Relaxed structures: I4/mmm Ba2HfS4(001) on Fm-3m SrS(100)

4 cells of Ba2HfS4(001) on 5 of SrS(100), with [100] along [01-3]; the film is strained by −3.2% and −3.2% in the plane and +1.9% along its normal. The learned potential PET-MAD placed the film on the substrate, for up to three pairs of terminations. DFT then relaxed up to 6 Å on each side of the interface, with the rest of the substrate held and the rest of the film rigid, and the same atoms of each slab alone.

The interface (24 Ba, 12 Hf, 78 S and 30 Sr atoms), relaxed in r2SCAN+rVV10:
144
Lattice="4.2603 8.5205 0 -8.5205 4.2603 0 0 0 53.76" pbc="T T F"
Sr -2.126 2.133 7.211
S -8.517 4.264 7.165
S -4.257 4.264 7.165
S 0.004 4.264 7.165
Sr -6.387 6.393 7.211
Sr -2.126 6.393 7.211
Sr 2.134 6.393 7.211
S -4.257 8.524 7.165
S 0.004 8.524 7.165
Sr -2.126 10.653 7.211
S -2.127 2.134 10.169
Sr -8.516 4.264 10.153
Sr -4.255 4.264 10.153
Sr 0.005 4.264 10.153
S -6.387 6.395 10.169
S -2.127 6.395 10.169
S 2.133 6.395 10.169
Sr -4.255 8.524 10.153
Sr 0.005 8.524 10.153
S -2.127 10.655 10.169
S 0 0 13.175
Sr -2.13 2.13 13.175
S -4.26 4.26 13.175
S 0 4.26 13.175
Sr -6.39 6.39 13.175
Sr -2.13 6.39 13.175
Sr 2.13 6.39 13.175
S -4.26 8.521 13.175
S 0 8.521 13.175
Sr -2.13 10.651 13.175
Sr 0 0 16.188
S -2.13 2.13 16.188
Sr -4.26 4.26 16.188
Sr 0 4.26 16.188
S -6.39 6.39 16.188
S -2.13 6.39 16.188
S 2.13 6.39 16.188
Sr -4.26 8.521 16.188
Sr 0 8.521 16.188
S -2.13 10.651 16.188
S -4.294 4.246 19.138
Sr -2.087 2.129 19.167
S 0.003 4.311 19.201
Sr -6.428 6.41 19.214
Sr -2.151 6.405 19.22
Sr 2.155 6.391 19.209
S -4.289 8.501 19.208
S 0.025 8.504 19.208
Sr -2.148 10.588 19.193
S -4.23 12.754 19.212
Sr -4.333 4.159 21.974
S -2.047 2.215 22.06
Sr -8.422 4.224 22.236
Sr -0.076 4.413 22.214
S -6.484 6.387 22.237
S -2.286 6.352 22.232
Sr 0.159 8.568 22.174
S -2.079 10.476 22.187
S 2.192 6.439 22.257
Sr -4.348 8.435 22.285
S -7.096 3.718 25.307
S -0.382 5.593 25.311
S -4.761 8.03 25.295
S 1.386 9.901 25.334
Ba -3.431 5.078 25.447
Ba 0.779 2.505 25.498
Ba 2.53 6.794 25.525
Ba -1.794 9.312 25.453
Hf -2.736 1.511 27.837
S -5.404 5.569 27.79
S -2.422 7.285 27.765
S -0.363 0.923 27.895
Hf -6.973 3.695 27.949
S -2.074 3.866 27.882
S 1.405 4.261 27.941
S -4.164 10.262 27.91
S -0.807 10.711 27.95
Hf -0.521 5.739 27.953
S 0.92 7.675 27.975
Hf -4.771 7.918 28.003
Ba 0.501 2.566 30.291
Ba -3.759 4.696 30.291
Ba 2.631 6.826 30.291
Ba -1.629 8.956 30.291
S -2.694 1.499 30.578
S -6.955 3.629 30.578
S -0.564 5.759 30.578
S -4.824 7.889 30.578
S 0.5 2.562 33.406
S -3.76 4.693 33.406
S 2.63 6.823 33.406
S -1.63 8.953 33.406
Ba -2.695 1.5 33.69
Ba -6.955 3.63 33.69
Ba -0.564 5.76 33.69
Ba -4.825 7.89 33.69
S -0.565 0.435 36
S -4.825 2.565 36
Hf 0.5 2.565 36.003
S -1.629 3.63 36.001
Hf -3.76 4.695 36.003
S 1.565 4.695 36
S -5.89 5.761 36.001
S -2.695 6.825 36
Hf 2.63 6.825 36.003
S 0.501 7.891 36.001
Hf -1.63 8.955 36.003
S -3.759 10.021 36.001
Ba -2.694 1.501 38.313
Ba -6.954 3.631 38.313
Ba -0.564 5.761 38.313
Ba -4.824 7.891 38.313
S 0.501 2.564 38.599
S -3.759 4.694 38.599
S 2.631 6.824 38.599
S -1.629 8.954 38.599
S -2.695 1.497 41.427
S -6.955 3.627 41.427
S -0.565 5.758 41.427
S -4.825 7.888 41.427
Ba 0.501 2.565 41.712
Ba -3.76 4.695 41.712
Ba 2.631 6.825 41.712
Ba -1.629 8.955 41.712
S -0.567 0.428 44.012
S -4.827 2.559 44.012
S -1.63 3.627 44.012
S 1.563 4.689 44.012
S -5.89 5.757 44.012
S -2.697 6.819 44.012
S 0.5 7.887 44.012
S -3.76 10.017 44.012
Hf -2.696 1.497 44.056
Hf -6.957 3.627 44.056
Hf -0.566 5.757 44.056
Hf -4.826 7.887 44.056
Ba 0.5 2.563 46.234
Ba -3.76 4.693 46.234
Ba 2.631 6.823 46.234
Ba -1.63 8.954 46.234
S -2.693 1.496 46.615
S -6.953 3.626 46.615
S -0.562 5.756 46.615
S -4.823 7.886 46.615

The strained slab of I4/mmm Ba2HfS4(001) alone (24 Ba, 12 Hf and 48 S atoms), relaxed in r2SCAN+rVV10:
84
Lattice="4.2603 8.5205 0 -8.5205 4.2603 0 0 0 34.56" pbc="T T F"
S -2.7 1.479 6.628
S -6.966 3.612 6.628
S -0.576 5.742 6.627
S -4.83 7.869 6.627
Ba 0.49 2.539 6.811
Ba -3.768 4.674 6.811
Ba 2.618 6.799 6.812
Ba -1.643 8.933 6.811
S -0.346 0.868 9.215
Hf -2.703 1.48 9.222
Hf -6.963 3.611 9.222
S -2.089 3.837 9.211
S 1.332 4.224 9.207
S -5.446 5.515 9.211
Hf -0.573 5.741 9.223
S -2.477 7.258 9.214
S 0.944 7.645 9.212
Hf -4.833 7.871 9.224
S -4.219 10.226 9.211
S -0.798 10.615 9.208
Ba 0.494 2.549 11.609
Ba -3.766 4.679 11.609
Ba 2.624 6.809 11.609
Ba -1.636 8.939 11.609
S -2.701 1.482 11.895
S -6.962 3.612 11.895
S -0.571 5.742 11.895
S -4.832 7.872 11.895
S 0.493 2.545 14.724
S -3.767 4.676 14.724
S 2.623 6.806 14.724
S -1.637 8.936 14.724
Ba -2.702 1.483 15.008
Ba -6.962 3.613 15.008
Ba -0.572 5.743 15.008
Ba -4.832 7.873 15.008
S -0.572 0.418 17.318
S -4.832 2.548 17.318
Hf 0.493 2.548 17.321
S -1.637 3.613 17.319
Hf -3.768 4.678 17.321
S 1.558 4.678 17.318
S -5.897 5.744 17.319
S -2.702 6.808 17.318
Hf 2.623 6.808 17.321
S 0.493 7.874 17.319
Hf -1.637 8.938 17.321
S -3.767 10.004 17.319
Ba -2.701 1.484 19.63
Ba -6.961 3.614 19.63
Ba -0.571 5.744 19.63
Ba -4.831 7.874 19.63
S 0.494 2.547 19.917
S -3.767 4.677 19.917
S 2.624 6.807 19.917
S -1.636 8.937 19.917
S -2.702 1.48 22.745
S -6.963 3.611 22.745
S -0.572 5.741 22.745
S -4.832 7.871 22.745
Ba 0.493 2.548 23.029
Ba -3.767 4.678 23.029
Ba 2.624 6.808 23.029
Ba -1.637 8.938 23.029
S -0.574 0.411 25.33
S -4.835 2.542 25.33
S -1.637 3.61 25.33
S 1.556 4.672 25.33
S -5.897 5.74 25.33
S -2.704 6.802 25.33
S 0.493 7.87 25.33
S -3.767 10 25.33
Hf -2.704 1.48 25.374
Hf -6.964 3.61 25.374
Hf -0.573 5.74 25.374
Hf -4.834 7.87 25.374
Ba 0.493 2.546 27.552
Ba -3.767 4.676 27.552
Ba 2.623 6.806 27.552
Ba -1.637 8.937 27.552
S -2.7 1.479 27.933
S -6.96 3.609 27.933
S -0.57 5.739 27.933
S -4.83 7.869 27.933
